Relaxed structures: amorphous Mo78Al17N5

A learned potential made each cell by melting and quenching, and DFT then relaxed it at 0 K.

A cell of the glass, with its volume free (17 Al, 78 Mo and 5 N atoms), relaxed in r2SCAN:
100
Lattice="11.5181 0 0 0 11.5181 0 0 0 11.5181" pbc="T T T"
Mo 11.102 0.799 0.12
Mo 10.663 7.615 0.207
Mo 4.251 1.84 0.428
Mo 9.95 4.943 0.365
Mo 0.856 10.069 0.363
Mo 3.798 10.375 0.442
N 11.044 2.916 0.587
Mo 9.391 9.591 0.553
Mo 1.987 7.804 0.708
Al 8.775 0.227 1.411
Mo 1.971 0.872 1.499
Mo 7.795 4.545 1.534
Mo 3.064 5.39 1.45
Mo 6.762 9.134 1.456
Mo 6.645 1.981 1.63
Mo 5.887 6.478 1.948
Al 0.452 3.891 1.953
Mo 9.724 2.489 2.153
Al 0.138 6.314 2.192
Mo 8.804 7.008 2.239
Mo 4.479 0.144 2.454
Al 2.233 9.994 2.574
Mo 4.506 8.692 2.67
Mo 11.382 8.795 2.745
Mo 2.816 3.016 2.805
Mo 5.348 3.798 2.801
N 8.155 1.209 2.897
Mo 11.403 11.344 2.874
Al 8.912 9.45 3.293
Al 2.281 7.438 3.401
Mo 6.833 11.057 3.441
Mo 9.933 4.863 3.817
Al 0.09 2.4 3.973
Mo 7.924 2.945 4.03
Al 7.246 5.534 4.019
Mo 4.344 5.874 4.019
Mo 1.349 4.892 4.111
Mo 6.561 8.155 4.219
Mo 2.464 0.933 4.319
Mo 5.143 1.673 4.321
Mo 9.417 0.503 4.446
Al 0.183 7.215 4.905
Mo 9.056 7.326 5.123
Mo 2.017 10.121 5.151
Mo 10.796 9.731 5.292
Al 3.373 3.376 5.351
Al 4.029 8.28 5.445
Mo 5.094 10.815 5.414
Mo 5.961 3.754 5.635
Mo 0.298 0.692 5.879
Mo 8.034 9.828 5.884
Al 7.353 1.06 5.989
Mo 2.556 6.066 5.967
N 7.332 7.725 6.138
Mo 9.94 2.538 6.227
Mo 0.91 3.477 6.402
Mo 8.35 4.542 6.387
Mo 5.685 6.229 6.382
Mo 10.723 5.491 6.577
Mo 1.587 8.291 6.998
Mo 2.631 1.303 7.209
Mo 5.981 8.763 7.269
Mo 5.116 1.699 7.37
Mo 10.408 8.38 7.4
Mo 9.502 11.326 7.375
Mo 3.744 10.303 7.536
Mo 3.618 4.449 7.688
Mo 8.082 6.725 7.842
Mo 0.849 10.606 7.818
Al 1.237 5.741 8.231
Mo 3.731 7.382 8.231
Mo 6.739 11.193 8.238
Al 8.324 2.282 8.293
Al 6.191 4.112 8.268
Mo 11.107 1.457 8.705
Mo 10.46 4.119 8.799
Al 1.514 3.235 8.915
Mo 5.842 6.53 9.331
Mo 10.138 6.691 9.346
Mo 8.159 9.023 9.35
Mo 3.968 2.892 9.6
Mo 0.936 7.956 9.619
Al 4.496 0.276 9.66
Mo 2.789 9.49 9.804
Mo 10.811 10.013 9.774
Mo 5.531 9.242 9.869
Mo 8.805 0.127 10.033
Mo 1.876 0.594 9.954
Mo 8.045 4.659 9.997
Mo 6.479 2.137 10.148
Mo 3.126 5.551 10.202
Mo 9.285 2.513 10.922
Mo 0.725 5.499 10.958
Mo 7.604 7.054 11.246
Mo 5.605 4.567 11.442
Mo 6.403 11.147 11.443
N 7.719 1.28 11.51
Mo 1.681 2.984 11.473
N 3.592 3.919 11.465
Mo 4.524 7.483 11.474

A cell of the glass, with its volume free (17 Al, 78 Mo and 5 N atoms), relaxed in r2SCAN:
100
Lattice="11.547 0 0 0 11.547 0 0 0 11.547" pbc="T T T"
N 1.191 2.456 0.004
Mo 10.644 2.48 0.014
Mo 1.479 7.503 0.15
Mo 6.176 10.714 0.483
N 6.685 5.318 0.568
Mo 8.428 6.536 0.615
Mo 5.006 4.22 0.794
Al 0.213 9.695 0.952
Mo 3.683 11.453 1.049
Mo 8.385 1.467 1.211
Mo 3.831 6.642 1.19
Mo 1.18 0.884 1.253
Mo 0.825 3.912 1.436
Al 6.426 8.239 1.465
Mo 9.39 4.403 1.862
Mo 11.096 6.9 1.899
Mo 9.339 8.766 1.86
Al 2.645 9.034 1.984
Mo 10.453 11.488 2.318
Mo 6.823 2.952 2.444
Mo 3.872 2.203 2.551
Mo 6.752 5.79 2.618
Mo 7.682 10.509 2.56
Mo 5.835 0.728 2.813
Mo 10.51 2.388 2.9
Mo 2.83 4.543 2.884
Mo 4.83 9.954 3.151
Mo 1.787 6.83 3.331
Mo 4.583 7.409 3.517
Al 2.058 11.272 3.475
Mo 9.002 6.533 3.644
Al 0.082 9.253 3.615
Mo 5.192 4.376 3.949
Mo 1.321 2.326 4.031
Mo 10.952 4.787 3.953
Mo 7.058 8.373 4.078
Mo 8.45 1.207 4.232
Al 8.04 4.03 4.523
Mo 9.199 9.934 4.575
Mo 2.468 8.97 4.945
Mo 10.991 0.415 5.005
Al 6.633 10.776 5.041
Mo 11.314 7.076 5.129
Mo 4.039 0.058 5.203
Mo 6.052 1.921 5.297
Al 1.528 4.811 5.297
Mo 3.43 3.024 5.363
Mo 3.773 6.01 5.47
Mo 6.558 6.292 5.496
Mo 10.476 2.921 5.767
Al 8.902 7.666 5.897
Mo 4.928 8.674 6.081
Mo 1.637 11.461 6.227
Mo 10.93 9.602 6.531
Mo 8.502 0.213 6.735
Mo 8.959 5.183 6.707
Mo 5.656 4.067 6.766
N 1.49 9.45 6.83
Mo 1.163 2.55 7.002
Mo 8.29 2.685 7.003
Mo 1.794 7.337 6.977
Al 11.541 5.181 7.22
Mo 7.644 9.34 7.262
Al 5.514 11.097 7.278
Mo 3.71 1.719 7.546
Mo 2.763 4.637 7.71
Mo 10.801 0.805 7.876
Mo 3.179 10.028 7.861
Mo 7.22 6.837 7.979
Mo 10.274 7.563 8.042
Mo 4.749 6.121 8.087
Al 6.222 1.765 8.363
Al 5.46 8.794 8.813
Al 1.776 0.542 8.912
Al 10.165 3.6 8.861
Mo 0.771 9.332 8.907
Mo 9.615 10.168 8.872
Mo 7.176 4.17 8.967
Mo 0.702 6.328 9.429
Mo 3.131 7.602 9.438
Mo 7.048 10.933 9.429
Mo 4.565 3.535 9.572
Mo 9.073 5.991 9.602
Mo 4.42 0.181 9.745
Mo 8.607 1.513 9.712
N 10.651 1.719 9.681
Mo 1.275 3.484 9.71
Mo 7.665 8.466 10.486
Mo 5.905 6.43 10.583
Mo 11.21 11.44 10.551
Mo 2.832 5.215 10.754
Al 10.447 8.14 10.778
Mo 2.246 10.242 10.861
N 7.536 0.531 11.166
Mo 7.988 3.994 11.282
Mo 10.856 5.232 11.264
Mo 5.799 1.802 11.416
Al 3.116 2.292 11.422
Mo 4.475 8.817 11.367
Mo 9.018 10.614 11.509

A cell of the glass, with its volume free (17 Al, 78 Mo and 5 N atoms), relaxed in r2SCAN:
100
Lattice="11.554 0 0 0 11.554 0 0 0 11.554" pbc="T T T"
Al 9.331 11.137 0.025
Mo 3.605 1.767 0.191
Mo 0.731 10.76 0.348
Mo 7.754 4.998 0.611
Mo 1.127 2.341 0.739
Al 3.7 10.801 0.674
Mo 8.214 1.861 0.88
N 4.605 3.592 0.926
Mo 7.038 10.04 0.901
Al 4.9 8.387 1.119
Mo 5.244 5.595 1.174
Mo 0.487 8.153 1.165
Al 5.761 0.714 1.34
Mo 10.119 3.716 1.272
Mo 0.644 5.242 1.55
Mo 2.8 6.718 1.608
Mo 9.831 6.753 2.045
Mo 10.698 0.677 2.109
N 8.184 3.567 2.126
Mo 7.304 7.602 2.191
Mo 6.135 3.118 2.273
Mo 3.077 3.605 2.288
Mo 9.441 9.726 2.308
Mo 2.132 0.675 2.583
Mo 2.699 9.247 2.601
N 10.865 8.406 2.86
N 3.763 5.547 3.04
Mo 5.048 10.357 2.991
Mo 0.438 3.098 3.149
Mo 7.542 0.544 3.158
Mo 7.555 5.152 3.37
Mo 5.075 7.154 3.486
Mo 0.402 10.075 3.559
Mo 4.692 1.442 3.658
Mo 9.256 2.51 3.716
Mo 10.425 5.164 4.014
Mo 1.992 5.223 4.143
Mo 7.273 9.353 4.055
Mo 0.241 7.267 4.244
Mo 4.892 4.585 4.404
Al 9.549 11.175 4.496
Al 2.475 2.496 4.653
Mo 0.171 1.182 4.776
Mo 2.79 11.322 4.817
N 8.598 5.775 4.93
Al 6.776 2.511 4.989
Mo 4.675 9.026 5.166
Al 9.437 8.589 5.273
Mo 6.221 11.398 5.364
Mo 7.045 6.912 5.718
Al 2.094 8.774 5.758
Mo 0.03 3.5 5.964
Mo 8.473 4.095 6.053
Mo 0.014 10.675 6.21
Mo 8.967 1.466 6.338
Mo 4.568 1.947 6.332
Mo 4.124 6.773 6.26
Mo 9.928 6.247 6.438
Mo 3.032 4.09 6.543
Al 1.223 6.008 6.53
Al 5.759 4.676 6.997
Al 4.052 10.966 7.012
Mo 2.112 1.379 7.138
Mo 6.601 9.262 7.108
Mo 11.36 8.294 7.176
Mo 8.968 10.471 7.171
Mo 11.161 1.236 7.831
Mo 6.409 0.232 7.974
Mo 7.012 2.716 8.14
Mo 4.1 8.667 8.109
Mo 10.064 3.566 8.178
Mo 6.14 7.133 8.45
Mo 9.005 7.906 8.371
Mo 1.649 10.317 8.383
Mo 1.47 3.674 8.506
Mo 8.154 5.425 8.474
Mo 1.993 7.624 8.549
Mo 3.54 5.549 8.584
Al 11.224 5.985 8.703
Mo 4.16 2.641 8.926
Mo 8.78 0.979 9.163
Mo 10.657 10.524 9.319
Al 7.845 9.917 9.643
Mo 3.788 11.505 9.601
Al 1.549 1.226 9.846
Mo 5.926 4.953 9.82
Mo 11.519 8.36 10.063
Mo 8.596 3.477 10.272
Al 5.349 9.424 10.306
Mo 6.272 0.445 10.401
Mo 0.054 4.032 10.61
Mo 4.199 6.932 10.608
Mo 10.66 1.612 10.83
Al 1.459 6.313 10.799
Mo 2.627 8.9 10.897
Mo 3.163 4.269 11.04
Mo 10.032 6.186 11.038
Mo 7.079 7.373 11.042
Mo 5.962 2.893 11.096
Mo 9.351 8.563 11.399

A cell of the glass, with its volume free (17 Al, 78 Mo and 5 N atoms), relaxed in r2SCAN:
100
Lattice="11.5411 0 0 0 11.5411 0 0 0 11.5411" pbc="T T T"
Mo 4.179 8.436 0.086
Mo 8.93 9.263 0.102
Mo 0.184 2.699 0.374
Mo 11.263 7.868 0.39
Mo 7.571 4.68 0.541
Mo 10.135 0.68 0.579
Mo 4.803 5.88 0.729
Mo 8.966 6.731 0.799
Mo 2.871 1.995 0.991
Mo 5.415 0.683 1.086
Mo 2.975 10.549 1.163
Mo 2.288 7.006 1.384
Al 7.877 1.949 1.584
Mo 6.633 7.721 1.584
Mo 11.41 10.285 1.599
Mo 7.915 10.787 1.862
Mo 9.625 3.864 2.008
Mo 5.674 3.341 2.096
N 6.334 5.444 2.066
N 1.434 5.38 2.274
Mo 3.254 4.222 2.454
Mo 5.301 10.202 2.502
Mo 1.077 0.953 2.622
Mo 10.939 6.23 2.695
Mo 0.472 3.671 2.827
Al 9.477 8.614 2.814
Mo 0.806 8.506 3.068
Mo 9.713 0.636 3.156
Mo 3.618 8.205 3.212
Mo 3.92 1.242 3.318
Mo 4.894 5.922 3.503
Mo 7.776 5.43 3.552
Al 2.457 10.479 3.61
Mo 6.587 1.006 3.831
Al 6.186 8.161 4.106
Mo 1.996 6.189 4.214
Mo 8.507 2.881 4.285
Mo 7.78 10.096 4.436
Mo 11.289 10.493 4.522
Mo 2.335 2.861 4.554
Al 5.711 3.517 4.692
Mo 10.199 4.861 4.827
Al 11.305 1.966 4.945
Mo 4.862 10.496 4.997
Mo 8.673 7.3 5.189
Al 11.357 7.529 5.308
Mo 9.085 0.336 5.611
Mo 2.071 0.403 5.568
Mo 3.532 4.871 5.794
Mo 6.226 6.136 5.791
Mo 4.081 7.794 5.826
Mo 1.946 9.246 5.872
Mo 4.303 1.668 6.213
Mo 0.68 4.426 6.228
Mo 6.96 1.621 6.34
Mo 8.067 4.56 6.613
Mo 6.564 9.098 6.58
Al 1.869 6.641 7.037
Mo 9.387 9.194 7.008
Mo 9.871 2.564 7.112
Mo 11.336 11.443 7.058
Mo 1.47 2.27 7.329
Al 5.483 3.871 7.252
Mo 10.406 6.268 7.408
Mo 4.056 10.652 7.368
Mo 4.871 6.447 7.931
Al 7.704 7.055 7.905
Mo 0.286 8.753 7.934
N 9.73 4.429 7.984
Mo 8.819 0.299 8.219
Mo 2.892 4.331 8.41
Mo 6.13 0.04 8.524
Mo 2.795 8.61 8.608
Mo 1.774 11.311 8.562
Al 7.411 2.695 8.665
Mo 4.366 2.033 8.83
Mo 5.321 8.831 8.911
Mo 11.438 3.946 9.061
Mo 7.87 9.576 9.096
Mo 11.196 1.403 9.342
Mo 8.687 5.14 9.552
Al 0.778 6.549 9.552
Al 9.708 7.659 9.611
Mo 6.047 4.847 9.657
Mo 10.716 10.254 9.918
Al 2.019 2.337 9.997
N 9.536 0.62 10.146
Mo 3.449 6.471 10.074
Mo 3.776 11.039 10.29
N 5.483 0.711 10.369
Mo 6.863 7.321 10.552
Mo 7.648 0.458 10.778
Mo 9.154 2.81 10.795
Mo 1.527 9.078 10.777
Al 3.916 3.853 10.894
Mo 6.125 2.609 11.097
Al 1.166 0.212 11.282
Al 10.626 5.098 11.355
Mo 6.175 9.966 11.351
Mo 1.667 4.8 11.486

A cell of the glass, with its volume free (17 Al, 78 Mo and 5 N atoms), relaxed in r2SCAN:
100
Lattice="11.5451 0 0 0 11.5451 0 0 0 11.5451" pbc="T T T"
Mo 4.205 5.569 0.06
Mo 9.762 10.577 0.12
Al 10.122 3.784 0.265
Mo 6.962 3.791 0.435
Mo 1.756 4.749 0.41
Mo 1.977 7.275 0.408
Mo 7.172 11.075 0.476
Mo 2.413 9.803 0.729
Mo 2.709 0.925 1.129
Al 5.467 1.517 1.079
Mo 6.879 8.559 1.113
Mo 8.847 6.155 1.21
Mo 11.009 1.294 1.316
Mo 8.396 1.684 1.447
Mo 10.42 8.326 1.548
Al 4.817 10.582 1.511
Mo 4.176 3.586 1.961
Mo 4.188 7.972 2.087
Mo 0.398 10.555 2.136
Mo 11.513 5.681 2.168
Mo 6.201 5.498 2.281
Mo 0.902 3.309 2.416
Al 9.164 10.742 2.54
Mo 9 4.027 2.629
N 6.095 7.807 2.837
Mo 3.174 5.636 3.021
Mo 1.117 8.088 3.01
Mo 6.757 0.113 3.055
Al 6.605 2.943 3.095
Mo 3.036 10.258 3.336
Mo 4.451 1.244 3.527
Mo 8.061 8.121 3.492
Mo 1.867 1.005 3.595
Mo 10.71 1.042 3.963
Mo 9.997 6.589 4.008
Mo 5.793 9.493 4.203
N 0.683 2.476 4.343
Mo 10.48 9.347 4.28
Mo 5.516 6.662 4.447
Al 10.788 3.866 4.554
Mo 1.121 5.812 4.629
Mo 2.519 3.574 4.706
Mo 3.068 8.043 4.702
Mo 8.457 1.926 4.796
Mo 5.002 4.063 4.854
Mo 7.973 4.853 4.996
Mo 8.263 10.583 4.988
Mo 1.191 10.448 5.211
Al 6.154 0.656 5.586
Mo 7.713 7.448 5.92
Mo 4.04 10.552 5.861
Mo 0.289 7.998 5.989
Al 3.741 1.683 6.119
Mo 0.997 1.619 6.198
Mo 3.189 5.94 6.435
Mo 10.514 11.53 6.388
Mo 10.494 5.671 6.529
Al 5.07 8.089 6.54
Mo 6.8 3.049 6.712
N 1.076 6.106 6.69
Mo 9.828 2.993 6.815
Al 5.831 5.671 6.912
Al 9.414 9.158 6.866
Mo 6.752 10.02 7.052
Mo 1.046 4.051 7.163
Al 2.565 8.624 7.208
Mo 8.215 0.589 7.544
Mo 4.158 3.776 7.666
Mo 8.268 5.317 7.696
Mo 2.39 11.239 7.78
Mo 0.276 9.715 8.038
Mo 5.238 0.879 8.208
N 6.956 1.962 8.4
Mo 11.2 1.451 8.464
Al 4.62 9.742 8.492
Mo 1.037 6.753 8.63
Mo 10.101 7.378 8.64
Mo 2.468 1.987 8.705
Mo 6.785 7.712 8.775
Mo 8.503 3.141 9.025
Mo 4.142 6.851 8.998
Mo 9.561 10.466 9.158
Mo 11.174 4.323 9.309
Al 2.491 4.647 9.449
Mo 5.934 4.64 9.396
Mo 6.966 10.274 9.64
Mo 2.469 9.085 9.786
Mo 8.67 5.56 10.2
Mo 6.735 1.569 10.376
Mo 4.104 11.514 10.438
Al 9.669 1.367 10.549
Mo 0.723 11.476 10.515
Mo 0.016 8.919 10.615
N 2.66 1.458 10.656
Mo 4.219 2.911 10.737
Al 8.786 8.216 10.777
Mo 0.935 2.576 10.956
Al 11.074 6.383 11.078
Mo 6.478 6.546 11.102
Mo 4.763 8.794 11.05

A cell of the glass, with its volume free (17 Al, 78 Mo and 5 N atoms), relaxed in r2SCAN:
100
Lattice="11.5463 0 0 0 11.5463 0 0 0 11.5463" pbc="T T T"
Mo 9.405 1.877 0.12
Mo 0.715 0.59 0.247
Mo 0.875 9.047 0.228
Mo 3.006 2.208 0.535
Mo 0.665 3.485 0.604
N 8.102 7.77 0.72
Al 8.061 4.212 0.859
Mo 5.858 8.53 1.015
Mo 7.504 11.127 1.022
Mo 10.423 5.199 1.109
Mo 10.149 7.721 1.097
Mo 5.313 4.02 1.16
N 9.544 0.222 1.275
N 4.933 1.852 1.256
Mo 6.974 1.942 1.5
Mo 1.39 6.466 1.539
Al 4.251 6.446 1.776
Mo 4.718 11.409 1.806
Mo 7.079 6.362 1.87
Mo 3.277 8.816 1.895
Mo 10.783 10.242 2.011
Mo 2.013 11.138 2.131
Al 2.79 4.329 2.293
Mo 10.914 1.46 2.385
Al 8.215 8.899 2.489
Mo 1.783 1.966 3.052
Mo 9.479 3.289 3.064
Mo 4.506 2.459 3.155
Mo 0.796 8.511 3.216
Mo 8.863 11.514 3.331
Mo 7.155 4.066 3.493
Mo 0.394 4.255 3.544
Mo 10.011 6.344 3.484
Mo 5.963 10.031 3.517
Mo 5 5.133 3.937
Mo 2.44 6.544 3.88
Mo 6.755 1.08 4.07
Mo 7.455 7.068 4.248
Mo 4.969 7.719 4.181
Mo 3.023 9.786 4.186
Mo 0.317 11.207 4.406
Mo 10.036 8.964 4.471
Al 2.886 3.817 4.856
Mo 3.934 0.781 5.038
Mo 10.53 1.973 5.24
N 5.721 11.259 5.155
Mo 5.439 2.871 5.597
Mo 0.334 6.972 5.626
Al 1.463 1.885 5.694
Mo 8.141 2.706 5.715
Al 10.403 4.621 5.677
Mo 9.199 11.396 5.836
Al 7.802 9.141 6.05
Mo 7.086 5.191 6.066
Al 9.255 6.834 6.126
Mo 1.28 9.507 6.079
Al 3.071 7.509 6.326
Mo 4.692 9.883 6.281
Mo 6.858 0.314 6.797
Mo 4.387 5.025 6.832
Mo 1.614 5.096 6.762
Mo 5.668 7.502 6.893
Al 11.395 0.26 7.183
Mo 10.534 8.913 7.182
Al 2.528 11.473 7.357
Mo 3.219 2.649 7.45
Mo 11.535 3.117 7.63
Mo 6.34 2.853 7.988
Mo 8.748 4.552 7.952
Mo 9.117 1.884 8.097
Mo 10.805 5.993 8.251
Al 1.255 7.669 8.285
Mo 6.464 9.849 8.314
Mo 4.788 0.605 8.428
Mo 8.216 7.661 8.368
Mo 9.204 10.61 8.471
Mo 3.578 9.201 8.578
Al 6.388 5.554 8.655
Mo 3.595 6.321 8.858
Mo 0.669 10.363 9.222
Mo 1.437 4.08 9.534
Mo 2.196 1.57 9.594
Mo 4.465 3.715 9.587
Mo 11.076 1.376 9.657
Al 5.65 7.875 9.689
Mo 7.523 0.523 9.823
Al 10.465 8.3 9.83
Mo 7.338 3.459 10.132
Al 10.201 4.013 10.12
N 2.185 9.305 10.164
Mo 8.635 6.289 10.634
Mo 0.366 6.226 10.677
Mo 7.951 9.049 10.668
Mo 5.445 10.302 10.727
Mo 5.292 1.471 10.825
Mo 3.008 10.948 10.935
Mo 9.94 10.67 11.044
Mo 5.686 5.81 11.148
Mo 3.285 7.79 11.09
Mo 2.992 5.048 11.299
